Relaxed structures from a DFT study of the Σ21 (4-21)[11-2] symmetric tilt grain boundary in rock-salt TiN

They can include metastable forms and reference structures, such as a clean host or a free molecule. Learned potentials proposed many of the starting structures, and made any amorphous part.

One form of the boundary (52 N and 52 Ti atoms), relaxed in r2SCAN:
104
Lattice="5.1833 0 0 0 7.9177 0 0 0 25.2088" pbc="T T T"
Ti 4.333 2.553 0.233
N 1.736 6.506 0.254
N 2.584 3.679 0.667
Ti 0.021 7.665 0.693
N 3.453 0.854 1.13
Ti 0.858 4.84 1.156
Ti 1.731 1.998 1.58
N 4.322 5.939 1.632
N 0 3.117 2.068
Ti 2.636 7.077 2.107
N 0.865 0.269 2.529
Ti 3.416 4.189 2.539
Ti 4.291 1.414 2.977
N 1.737 5.385 3.038
N 2.601 2.556 3.462
Ti 5.181 6.452 3.546
N 3.476 7.635 3.947
Ti 0.847 3.648 3.976
Ti 1.722 0.915 4.241
N 4.291 4.787 4.318
Ti 2.517 5.94 4.844
N 0.018 2.021 4.863
N 0.929 7.143 5.399
Ti 3.608 3.279 5.485
Ti 4.465 0.305 5.611
N 1.848 4.226 5.618
Ti 1.873 0.305 6.988
N 4.44 4.226 6.982
Ti 1.016 3.279 7.114
N 3.52 7.143 7.2
N 2.609 2.021 7.737
Ti 5.109 5.94 7.756
N 1.699 4.787 8.282
Ti 4.313 0.915 8.359
Ti 3.439 3.648 8.624
N 0.885 7.635 8.653
N 0.009 2.556 9.137
Ti 2.589 6.452 9.054
Ti 1.699 1.414 9.623
N 4.328 5.385 9.562
N 3.456 0.269 10.071
Ti 0.824 4.189 10.061
N 2.592 3.117 10.532
Ti 0.045 7.077 10.492
Ti 4.322 1.998 11.02
N 1.73 5.939 10.968
Ti 3.449 4.84 11.444
N 0.861 0.854 11.47
N 5.176 3.679 11.932
Ti 2.613 7.665 11.907
N 4.328 6.506 12.345
Ti 1.741 2.553 12.367
Ti 0.85 5.364 12.837
N 3.447 1.411 12.859
Ti 5.162 0.253 13.297
N 2.599 4.239 13.272
N 1.73 7.064 13.734
Ti 4.326 3.078 13.76
N 0.861 1.979 14.236
Ti 3.453 5.92 14.184
Ti 2.547 0.84 14.712
N 0 4.801 14.672
Ti 1.768 3.729 15.143
N 4.319 7.648 15.133
N 3.447 2.533 15.642
Ti 0.892 6.503 15.581
N 2.583 5.362 16.067
Ti 0.003 1.465 16.15
N 1.707 0.282 16.551
Ti 4.336 4.27 16.58
Ti 3.462 7.002 16.846
N 0.892 3.131 16.922
Ti 2.666 1.978 17.448
N 5.166 5.897 17.467
N 4.255 0.775 18.004
Ti 1.575 4.638 18.09
N 3.335 3.692 18.222
Ti 0.718 7.612 18.216
N 0.743 3.692 19.586
Ti 3.31 7.612 19.593
Ti 4.167 4.638 19.719
N 1.663 0.775 19.805
N 2.574 5.897 20.341
Ti 0.074 1.978 20.361
N 3.484 3.131 20.886
Ti 0.87 7.002 20.963
Ti 1.744 4.27 21.228
N 4.299 0.282 21.257
Ti 2.594 1.465 21.658
N 5.174 5.362 21.742
N 0.855 2.533 22.167
Ti 3.484 6.503 22.227
Ti 4.359 3.729 22.665
N 1.727 7.648 22.676
Ti 5.139 0.84 23.097
N 2.591 4.801 23.136
N 3.453 1.979 23.573
Ti 0.861 5.92 23.624
Ti 1.734 3.078 24.048
N 4.322 7.064 24.075
Ti 2.571 0.253 24.511
N 0.007 4.239 24.537
N 0.856 1.411 24.95
Ti 3.442 5.364 24.971

One form of the boundary (52 N and 52 Ti atoms), relaxed in r2SCAN:
104
Lattice="5.1833 0 0 0 7.9177 0 0 0 25.2408" pbc="T T T"
Ti 4.319 2.22 0.185
N 1.728 6.176 0.205
N 2.596 3.358 0.641
Ti 0.036 7.336 0.686
N 3.459 0.517 1.114
Ti 0.842 4.459 1.098
Ti 1.742 1.655 1.542
N 4.329 5.621 1.608
N 0.023 2.804 2.012
Ti 2.614 6.726 2.141
Ti 3.41 3.915 2.532
N 0.88 7.867 2.518
Ti 4.341 1.158 2.91
N 1.703 5.048 2.889
N 2.615 2.236 3.444
Ti 5.157 6.081 3.438
N 3.514 7.355 3.927
Ti 0.929 3.396 3.952
Ti 1.765 0.581 4.225
N 4.398 4.452 4.203
N 0.042 1.763 4.779
Ti 4.424 0.15 5.543
Ti 3.613 3.139 5.515
N 1.837 4.066 5.558
N 0.921 7.021 5.738
Ti 2.534 5.728 6.349
N 4.293 4.56 6.854
Ti 1.836 0.628 6.995
Ti 0.904 3.525 7.224
N 3.467 7.43 7.262
Ti 5.154 6.273 7.637
N 2.587 2.325 7.706
N 1.732 5.149 8.132
Ti 4.276 1.199 8.299
Ti 3.442 3.933 8.62
N 0.867 0.035 8.675
N 5.182 2.884 9.103
Ti 2.62 6.809 9.107
Ti 1.709 1.765 9.61
N 4.325 5.705 9.557
Ti 0.831 4.576 10.006
N 3.451 0.602 10.063
N 2.586 3.446 10.512
Ti 0.035 7.425 10.503
Ti 4.341 2.314 10.959
N 1.729 6.257 10.95
Ti 3.445 5.13 11.434
N 0.853 1.174 11.458
Ti 2.586 0.045 11.895
N 0.007 4.011 11.862
Ti 1.727 2.851 12.349
N 4.319 6.825 12.334
N 3.455 1.742 12.826
Ti 0.864 5.698 12.805
Ti 5.147 0.581 13.307
N 2.587 4.559 13.261
Ti 4.341 3.458 13.718
N 1.724 7.401 13.734
N 0.854 2.297 14.229
Ti 3.441 6.263 14.162
N 5.16 5.114 14.632
Ti 2.569 1.192 14.761
N 4.303 0.05 15.138
Ti 1.774 4.003 15.152
N 3.48 2.87 15.509
Ti 0.842 6.759 15.531
Ti 0.026 1.837 16.058
N 2.568 5.681 16.064
N 1.669 0.563 16.548
Ti 4.255 4.521 16.572
N 0.785 3.465 16.824
Ti 3.418 7.337 16.845
N 5.141 6.154 17.399
Ti 1.571 4.778 18.135
N 3.346 3.851 18.178
Ti 0.759 7.768 18.164
N 4.262 0.897 18.359
Ti 2.649 2.19 18.969
N 0.89 3.358 19.474
Ti 3.348 7.29 19.616
Ti 4.279 4.393 19.845
N 1.716 0.487 19.882
Ti 0.029 1.644 20.257
N 2.597 5.593 20.327
N 3.451 2.769 20.752
Ti 0.907 6.719 20.92
Ti 1.742 3.985 21.24
N 4.317 7.882 21.295
Ti 2.563 1.109 21.728
N 0.001 5.033 21.723
N 0.859 2.213 22.178
Ti 3.475 6.152 22.23
Ti 4.352 3.342 22.626
N 1.732 7.316 22.684
Ti 5.148 0.492 23.123
N 2.597 4.471 23.133
N 3.454 1.66 23.571
Ti 0.843 5.604 23.579
Ti 1.739 2.788 24.054
N 4.33 6.744 24.078
N 5.176 3.906 24.483
Ti 2.597 7.872 24.515
N 0.864 1.092 24.954
Ti 3.457 5.067 24.97

One form of the boundary (52 N and 52 Ti atoms), relaxed in r2SCAN:
104
Lattice="5.1833 0 0 0 7.9177 0 0 0 25.2087" pbc="T T T"
N 4.322 3.105 0.318
Ti 1.734 7.037 0.291
N 0.007 0.28 0.78
Ti 2.571 4.211 0.754
Ti 3.442 1.405 1.214
N 0.856 5.37 1.193
N 1.736 2.548 1.706
Ti 4.333 6.512 1.685
Ti 0.021 3.706 2.145
N 2.584 7.638 2.119
Ti 0.858 0.881 2.608
N 3.453 4.813 2.581
Ti 1.731 5.956 3.031
N 4.322 1.98 3.083
N 0 7.076 3.519
Ti 2.636 3.118 3.559
Ti 3.416 0.23 3.99
N 0.865 4.228 3.98
Ti 4.291 5.373 4.429
N 1.737 1.426 4.489
N 2.601 6.515 4.914
Ti 5.181 2.494 4.998
N 3.476 3.676 5.399
Ti 0.848 7.607 5.428
Ti 1.722 4.874 5.693
N 4.291 0.828 5.77
Ti 2.517 1.981 6.295
N 0.018 5.98 6.314
N 0.929 3.184 6.851
Ti 3.608 7.238 6.937
N 1.848 0.267 7.07
Ti 4.465 4.264 7.063
N 4.44 0.267 8.434
Ti 1.873 4.264 8.44
Ti 1.016 7.238 8.566
N 3.52 3.184 8.652
Ti 5.109 1.981 9.208
N 2.609 5.98 9.189
N 1.699 0.828 9.733
Ti 4.313 4.874 9.81
N 0.885 3.676 10.105
Ti 3.439 7.607 10.075
Ti 2.589 2.494 10.505
N 0.009 6.515 10.589
N 4.328 1.426 11.014
Ti 1.699 5.373 11.074
Ti 0.824 0.23 11.513
N 3.456 4.228 11.523
Ti 0.045 3.118 11.944
N 2.592 7.076 11.984
N 1.73 1.98 12.42
Ti 4.322 5.956 12.472
Ti 3.449 0.881 12.895
N 0.861 4.813 12.922
Ti 2.613 3.706 13.358
N 5.176 7.638 13.384
N 4.328 2.548 13.797
Ti 1.741 6.512 13.818
Ti 0.85 1.405 14.289
N 3.447 5.37 14.31
N 2.599 0.28 14.724
Ti 5.162 4.211 14.749
N 1.73 3.105 15.186
Ti 4.326 7.037 15.212
Ti 3.453 1.961 15.636
N 0.861 5.938 15.688
N 0 0.842 16.124
Ti 2.547 4.799 16.163
N 4.319 3.69 16.585
Ti 1.768 7.687 16.595
Ti 0.892 2.544 17.033
N 3.447 6.492 17.094
N 2.583 1.403 17.518
Ti 0.003 5.424 17.602
Ti 4.336 0.311 18.032
N 1.707 4.241 18.003
Ti 3.462 3.044 18.297
N 0.892 7.09 18.374
N 5.166 1.938 18.919
Ti 2.666 5.936 18.9
Ti 1.575 0.68 19.541
N 4.255 4.734 19.456
Ti 0.718 3.654 19.667
N 3.335 7.65 19.674
Ti 3.31 3.654 21.044
N 0.743 7.65 21.038
Ti 4.167 0.68 21.171
N 1.663 4.734 21.256
N 2.574 1.938 21.793
Ti 0.074 5.936 21.812
N 3.484 7.09 22.338
Ti 0.87 3.044 22.415
Ti 1.744 0.311 22.68
N 4.299 4.241 22.709
Ti 2.594 5.424 23.11
N 5.174 1.403 23.193
N 0.855 6.492 23.618
Ti 3.484 2.544 23.679
N 1.727 3.69 24.127
Ti 4.359 7.687 24.117
Ti 5.139 4.799 24.548
N 2.591 0.842 24.588
N 3.453 5.938 25.024
Ti 0.861 1.961 25.076

One form of the boundary (104 N and 104 Ti atoms), relaxed in r2SCAN:
208
Lattice="10.3667 0 0 0 7.9177 0 0 0 25.4974" pbc="T T T"
N 1.667 2.357 0.123
N 6.856 2.354 0.114
Ti 4.254 6.323 0.12
Ti 9.459 6.311 0.142
Ti 5.141 3.502 0.59
Ti 10.333 3.506 0.581
N 2.514 7.442 0.568
N 7.712 7.438 0.554
Ti 0.799 0.689 1.043
Ti 6.005 0.688 1.041
N 3.376 4.619 1.006
N 8.582 4.622 1.017
N 4.235 1.774 1.468
N 9.462 1.79 1.521
Ti 6.837 5.747 1.454
Ti 1.643 5.766 1.466
N 5.115 6.869 1.941
Ti 2.552 2.939 1.991
Ti 7.791 2.93 1.958
N 10.311 6.879 1.976
Ti 8.574 0.032 2.411
N 0.795 4.054 2.437
N 6.005 4.065 2.402
Ti 3.382 0.049 2.486
N 1.672 1.239 2.93
N 6.871 1.219 2.866
Ti 4.185 5.19 2.871
Ti 9.385 5.196 2.91
Ti 5.105 2.386 3.218
N 7.714 6.297 3.332
Ti 10.301 2.346 3.434
N 2.521 6.319 3.362
N 3.408 3.484 3.839
Ti 5.989 7.288 3.77
N 8.629 3.524 3.906
Ti 0.757 7.411 3.874
Ti 6.808 4.59 4.136
N 4.248 0.625 4.194
N 9.437 0.658 4.238
Ti 1.684 4.687 4.164
Ti 7.746 1.783 4.557
Ti 2.406 1.79 4.74
N 5.136 5.729 4.73
N 10.267 5.823 4.751
N 6.076 2.975 5.141
N 0.902 3.075 5.418
N 1.843 0.065 5.545
Ti 4.416 4.042 5.512
N 6.965 0.131 5.569
Ti 5.351 1.22 5.632
Ti 9.63 4.123 5.624
Ti 3.527 6.917 5.699
Ti 8.812 7.213 5.689
N 4.453 0.344 7.032
N 9.679 0.444 6.955
Ti 1.949 4.376 6.983
Ti 1.083 7.398 7.247
N 3.592 3.334 7.304
N 8.863 3.364 7.292
Ti 6.329 7.331 7.425
N 2.678 6.127 7.699
N 7.939 6.212 7.716
Ti 0.04 2.134 7.755
Ti 5.21 2.237 8.02
N 1.786 1.009 8.289
N 6.956 1.052 8.306
Ti 9.497 5.079 8.299
Ti 4.38 5.008 8.373
N 0.964 3.86 8.672
N 6.105 3.876 8.729
Ti 3.51 7.787 8.675
Ti 8.748 7.883 8.693
Ti 7.85 2.767 9.011
Ti 2.655 2.673 9.106
N 0.08 6.698 9.149
N 5.285 6.688 9.167
Ti 6.978 5.526 9.524
N 9.581 1.65 9.577
Ti 1.78 5.571 9.62
N 4.372 1.583 9.681
Ti 0.887 0.434 10.104
Ti 6.108 0.434 10.127
N 3.518 4.431 10.091
N 8.708 4.432 10.059
Ti 0.095 3.303 10.484
Ti 5.251 3.307 10.608
N 2.653 7.248 10.572
N 7.849 7.26 10.559
N 1.788 2.172 11.01
N 6.983 2.177 11.007
Ti 4.421 6.143 11.013
Ti 9.571 6.156 11.009
Ti 3.512 1.054 11.466
Ti 8.722 1.078 11.456
N 0.919 5.004 11.475
N 6.121 5.003 11.474
Ti 2.665 3.906 11.923
Ti 7.856 3.889 11.909
N 0.052 7.828 11.969
N 5.245 7.824 11.969
N 4.382 2.737 12.396
N 9.575 2.749 12.366
Ti 1.789 6.706 12.398
Ti 6.987 6.696 12.408
Ti 0.908 1.607 12.891
Ti 6.113 1.594 12.869
N 3.51 5.564 12.863
N 8.7 5.56 12.872
N 2.655 0.479 13.302
N 7.853 0.476 13.317
Ti 0.033 4.411 13.33
Ti 5.226 4.416 13.339
N 1.785 3.296 13.765
N 6.991 3.299 13.755
Ti 4.361 7.23 13.79
Ti 9.568 7.229 13.792
Ti 3.529 2.17 14.203
Ti 8.724 2.152 14.215
N 6.132 6.144 14.217
N 0.905 6.128 14.27
N 0.056 1.039 14.725
N 5.252 1.049 14.689
Ti 2.575 4.988 14.707
Ti 7.814 4.978 14.74
N 4.361 3.853 15.151
N 9.572 3.864 15.186
Ti 1.793 7.885 15.16
Ti 6.985 7.869 15.234
Ti 6.181 2.727 15.62
N 3.496 6.699 15.615
Ti 0.981 2.722 15.658
N 8.695 6.678 15.679
Ti 5.261 5.532 15.967
N 2.653 1.621 16.081
N 7.845 1.598 16.111
Ti 0.066 5.572 16.183
Ti 4.378 0.63 16.519
Ti 9.61 0.507 16.622
N 6.959 4.434 16.588
N 1.738 4.393 16.655
Ti 8.682 3.231 16.913
Ti 3.559 3.327 16.885
N 6.119 7.293 16.943
N 0.93 7.259 16.987
Ti 2.621 6.134 17.306
N 0.1 2.095 17.5
N 5.231 2.189 17.479
Ti 7.961 6.127 17.489
N 4.291 4.943 17.889
N 9.464 4.843 18.167
Ti 5.951 3.876 18.261
N 3.402 7.786 18.317
N 8.524 7.853 18.293
Ti 1.554 0.705 18.438
Ti 6.84 1 18.448
Ti 0.737 3.795 18.372
Ti 5.016 6.698 18.381
Ti 8.418 3.542 19.732
N 0.688 7.474 19.703
N 5.914 7.574 19.781
Ti 9.284 0.52 19.996
N 1.504 4.554 20.041
N 6.774 4.584 20.052
Ti 4.038 0.587 20.173
N 7.688 1.791 20.448
N 2.427 1.706 20.464
Ti 10.327 5.784 20.504
Ti 5.157 5.681 20.768
Ti 0.87 2.838 21.047
N 8.581 6.909 21.038
Ti 5.987 2.909 21.122
N 3.411 6.866 21.054
Ti 1.619 0.034 21.441
Ti 6.857 0.131 21.423
N 9.402 4.058 21.42
N 4.262 4.042 21.477
Ti 2.516 5.151 21.76
N 5.082 1.23 21.916
N 10.287 1.22 21.898
Ti 7.712 5.244 21.855
Ti 3.388 2.391 22.273
N 0.785 6.267 22.325
Ti 8.587 2.347 22.368
N 5.995 6.335 22.429
N 1.658 3.486 22.807
N 6.848 3.486 22.84
Ti 4.259 7.483 22.876
Ti 9.479 7.484 22.852
Ti 10.272 4.615 23.232
N 2.518 0.657 23.308
N 7.714 0.669 23.321
Ti 5.116 4.611 23.357
Ti 0.796 1.761 23.758
Ti 5.946 1.775 23.762
N 3.383 5.741 23.756
N 8.579 5.746 23.759
N 4.246 2.915 24.223
N 9.447 2.913 24.224
Ti 1.645 6.839 24.205
Ti 6.855 6.864 24.215
N 5.122 0.093 24.718
N 10.314 0.09 24.718
Ti 2.51 4.028 24.657
Ti 7.702 4.012 24.672
Ti 8.577 1.212 25.147
N 0.792 5.169 25.115
N 5.984 5.181 25.144
Ti 3.38 1.222 25.156

One form of the boundary (52 N and 52 Ti atoms), relaxed in r2SCAN:
104
Lattice="5.1833 0 0 0 7.9177 0 0 0 26.0158" pbc="T T T"
N 1.729 0.564 0.243
Ti 4.329 4.53 0.246
Ti 0.016 1.714 0.704
N 2.583 5.651 0.68
N 3.447 2.828 1.134
Ti 0.872 6.813 1.185
Ti 1.744 3.985 1.634
N 4.312 7.909 1.632
Ti 2.624 1.148 2.11
N 5.174 5.086 2.083
N 0.874 2.258 2.562
Ti 3.431 6.184 2.551
Ti 4.282 3.377 2.972
N 1.72 7.356 3.026
Ti 5.133 0.486 3.512
N 2.613 4.534 3.512
N 3.456 1.685 3.966
Ti 0.829 5.606 3.972
Ti 1.702 2.836 4.298
N 4.289 6.753 4.397
Ti 2.482 7.909 4.757
N 0.024 3.959 4.865
Ti 3.532 5.184 5.328
N 0.935 1.217 5.425
Ti 4.504 2.302 5.586
N 1.803 6.231 5.592
N 4.394 2.272 7.439
Ti 1.913 6.261 7.445
N 3.527 5.175 7.607
Ti 0.94 1.225 7.703
N 2.616 0 8.166
Ti 5.074 3.95 8.274
N 1.697 2.794 8.634
Ti 4.294 6.795 8.733
Ti 3.421 1.648 9.059
N 0.864 5.644 9.065
N 0.021 0.575 9.519
Ti 2.541 4.445 9.519
N 4.312 3.397 10.005
Ti 1.69 7.336 10.06
Ti 0.84 2.225 10.48
N 3.466 6.217 10.469
N 2.583 1.128 10.948
Ti 0.032 5.107 10.921
Ti 4.335 0.026 11.397
N 1.72 3.95 11.399
Ti 3.463 2.854 11.846
N 0.855 6.787 11.897
Ti 2.608 5.673 12.327
N 5.174 1.693 12.351
Ti 1.737 0.571 12.785
N 4.32 4.523 12.788
Ti 0.854 3.388 13.254
N 3.455 7.354 13.251
N 2.601 2.266 13.688
Ti 5.167 6.203 13.712
N 1.736 5.089 14.142
Ti 4.312 1.105 14.193
N 0.871 0.009 14.64
Ti 3.44 3.932 14.642
N 0.009 2.831 15.091
Ti 2.559 6.77 15.118
Ti 1.752 1.734 15.559
N 4.309 5.66 15.57
N 3.463 0.561 16.034
Ti 0.901 4.541 15.979
N 2.571 3.383 16.52
Ti 0.05 7.432 16.52
Ti 4.354 2.311 16.98
N 1.728 6.232 16.974
Ti 3.481 5.081 17.306
N 0.895 1.165 17.405
Ti 2.701 0.008 17.765
N 5.159 3.959 17.873
Ti 1.651 2.733 18.336
N 4.248 6.701 18.432
N 3.381 1.687 18.6
Ti 0.679 5.616 18.594
N 0.789 5.646 20.447
Ti 3.271 1.657 20.453
N 1.657 2.742 20.615
Ti 4.243 6.692 20.711
N 2.568 0 21.174
Ti 0.11 3.967 21.282
N 3.486 5.124 21.642
Ti 0.89 1.122 21.741
N 4.319 2.274 22.073
Ti 1.762 6.27 22.067
Ti 2.642 3.473 22.527
N 5.162 7.342 22.527
N 0.872 4.52 23.013
Ti 3.493 0.582 23.067
N 1.718 1.701 23.477
Ti 4.344 5.693 23.488
Ti 5.151 2.811 23.929
N 2.601 6.79 23.956
N 3.463 3.968 24.407
Ti 0.848 7.891 24.405
N 4.328 1.131 24.905
Ti 1.72 5.064 24.854
Ti 2.576 2.245 25.335
N 0.009 6.225 25.359
N 0.863 3.395 25.796
Ti 3.446 7.347 25.793

The cleaved cell (52 N and 52 Ti atoms, net moment 2.3 μB), relaxed in r2SCAN:
104
Lattice="5.1833 0 0 0 7.9177 0 0 0 38.2088" pbc="T T F"
Ti 1.932 0.325 7.24
N 4.532 4.262 7.176
N 3.483 7.168 7.555
Ti 0.87 3.241 7.662
N 2.597 1.995 7.895
Ti 5.004 5.931 7.987
N 1.719 4.795 8.45
Ti 4.281 0.867 8.51
Ti 3.457 3.652 8.739
N 0.882 7.647 8.814
N 0.022 2.581 9.331
Ti 2.54 6.437 9.298
N 4.315 5.4 9.777
Ti 1.726 1.422 9.852
N 3.482 0.31 10.266
Ti 0.859 4.242 10.302
N 2.609 3.137 10.715
Ti 0.064 7.121 10.687
Ti 4.368 2.051 11.18
N 1.733 5.962 11.189
Ti 3.461 4.854 11.641
N 0.867 0.877 11.678
N 0.005 3.702 12.146
Ti 2.615 7.683 12.116
N 4.341 6.532 12.549
Ti 1.752 2.569 12.578
N 3.468 1.442 13.044
Ti 0.866 5.388 13.025
Ti 5.175 0.282 13.492
N 2.616 4.265 13.476
N 1.745 7.093 13.933
Ti 4.331 3.108 13.976
N 0.879 2.003 14.435
Ti 3.465 5.946 14.392
Ti 2.56 0.861 14.919
N 0.013 4.826 14.87
Ti 1.779 3.754 15.345
N 4.332 7.674 15.33
N 3.461 2.559 15.842
Ti 0.906 6.525 15.771
Ti 0.021 1.495 16.34
N 2.596 5.387 16.272
N 1.718 0.307 16.757
Ti 4.347 4.298 16.781
Ti 3.475 7.026 17.042
N 0.906 3.156 17.123
Ti 2.684 2.008 17.642
N 5.18 5.923 17.659
N 4.263 0.795 18.213
Ti 1.589 4.665 18.311
N 3.344 3.715 18.422
Ti 0.726 7.632 18.411
N 0.747 3.681 19.782
Ti 3.31 7.611 19.795
Ti 4.17 4.63 19.945
N 1.665 0.766 20.014
N 2.57 5.888 20.53
Ti 0.077 1.97 20.56
N 3.484 3.12 21.087
Ti 0.873 6.99 21.161
Ti 1.738 4.259 21.425
N 4.298 0.272 21.455
Ti 2.598 1.461 21.873
N 5.173 5.35 21.937
N 0.856 2.523 22.369
Ti 3.479 6.487 22.433
Ti 4.36 3.713 22.868
N 1.726 7.637 22.878
Ti 5.14 0.822 23.288
N 2.592 4.79 23.339
N 3.458 1.967 23.775
Ti 0.855 5.91 23.813
Ti 1.727 3.076 24.236
N 4.323 7.058 24.273
Ti 2.572 0.245 24.716
N 0.01 4.228 24.735
N 0.863 1.405 25.164
Ti 3.446 5.353 25.184
Ti 4.33 2.532 25.63
N 1.735 6.495 25.658
N 2.583 3.667 26.064
Ti 0.009 7.648 26.095
N 3.446 0.841 26.53
Ti 0.855 4.818 26.568
Ti 1.763 2.014 27.029
N 4.312 5.927 27.019
N 0.004 3.102 27.494
Ti 2.643 7.086 27.522
N 0.877 0.274 27.942
Ti 3.437 4.207 27.905
Ti 4.305 1.387 28.356
N 1.711 5.365 28.432
N 2.6 2.545 28.878
Ti 5.118 6.4 28.909
N 3.461 7.612 29.394
Ti 0.852 3.617 29.471
Ti 1.675 0.831 29.698
N 4.297 4.759 29.758
Ti 2.399 5.896 30.224
N 5.175 1.96 30.314
Ti 3.449 3.205 30.546
N 0.877 7.132 30.653
Ti 4.51 0.287 30.968
N 1.928 4.226 31.033

The cleaved cell (52 N and 52 Ti atoms, net moment 1 μB), relaxed in r2SCAN:
104
Lattice="5.1833 0 0 0 7.9177 0 0 0 38.2088" pbc="T T F"
Ti 1.979 0.391 6.969
N 3.538 7.222 7.273
Ti 0.98 3.217 7.442
N 2.641 2.08 7.653
Ti 5.115 6.091 7.824
N 1.719 4.867 8.11
Ti 4.307 0.939 8.253
N 0.91 7.711 8.581
Ti 3.408 3.713 8.666
Ti 2.567 6.493 9.025
N 0.044 2.645 9.077
N 4.346 5.476 9.52
Ti 1.759 1.462 9.578
N 3.508 0.379 10.025
Ti 0.864 4.318 10.025
N 2.638 3.197 10.477
Ti 0.073 7.181 10.452
Ti 4.416 2.116 10.93
N 1.767 6.03 10.931
N 0.897 0.941 11.426
Ti 3.509 4.935 11.389
N 0.033 3.773 11.893
Ti 2.646 7.76 11.873
Ti 1.785 2.662 12.311
N 4.371 6.608 12.303
N 3.499 1.514 12.794
Ti 0.894 5.456 12.78
N 2.647 4.338 13.229
Ti 0.021 0.346 13.264
Ti 4.353 3.168 13.734
N 1.776 7.164 13.681
Ti 3.495 6.021 14.138
N 0.911 2.079 14.178
N 0.043 4.896 14.62
Ti 2.588 0.936 14.668
Ti 1.805 3.827 15.107
N 4.361 7.746 15.082
Ti 0.941 6.597 15.518
N 3.491 2.63 15.594
N 2.628 5.459 16.017
Ti 0.049 1.561 16.09
N 1.743 0.377 16.514
Ti 4.383 4.371 16.525
Ti 3.5 7.097 16.788
N 0.935 3.227 16.877
Ti 2.711 2.088 17.381
N 0.03 5.992 17.391
N 4.281 0.855 17.991
Ti 1.607 4.731 18.122
N 3.361 3.788 18.168
Ti 0.748 7.688 18.159
N 0.75 3.672 19.532
Ti 3.314 7.608 19.545
Ti 4.17 4.616 19.75
N 1.673 0.761 19.787
Ti 0.074 1.953 20.304
N 2.564 5.876 20.272
N 3.478 3.103 20.841
Ti 0.874 6.978 20.903
N 4.298 0.259 21.216
Ti 1.723 4.244 21.186
Ti 2.588 1.442 21.624
N 5.167 5.331 21.696
N 0.853 2.507 22.127
Ti 3.478 6.465 22.187
Ti 4.353 3.683 22.623
N 1.723 7.62 22.63
Ti 5.139 0.811 23.054
N 2.591 4.775 23.093
N 3.456 1.955 23.53
Ti 0.848 5.893 23.566
Ti 1.735 3.063 24.007
N 4.315 7.037 24.012
Ti 2.578 0.245 24.471
N 0.007 4.214 24.493
N 0.858 1.384 24.924
Ti 3.441 5.344 24.944
Ti 4.331 2.522 25.386
N 1.732 6.474 25.409
N 2.587 3.641 25.834
Ti 0.002 7.604 25.824
N 3.452 0.827 26.284
Ti 0.864 4.788 26.342
Ti 1.73 1.968 26.793
N 4.315 5.925 26.778
N 0.008 3.095 27.246
Ti 2.603 7.084 27.264
N 0.879 0.257 27.687
Ti 3.458 4.201 27.658
Ti 4.355 1.363 28.075
N 1.715 5.34 28.184
N 2.597 2.524 28.649
Ti 5.158 6.443 28.668
N 3.487 7.605 29.127
Ti 0.813 3.655 29.211
N 4.295 4.752 29.523
Ti 1.846 0.83 29.724
Ti 2.447 5.854 29.931
N 0.04 1.942 29.961
Ti 3.363 3.1 30.393
N 0.891 7.125 30.386
Ti 4.453 0.395 30.72
N 1.889 4.24 30.753
N 2.893 1.391 31.24
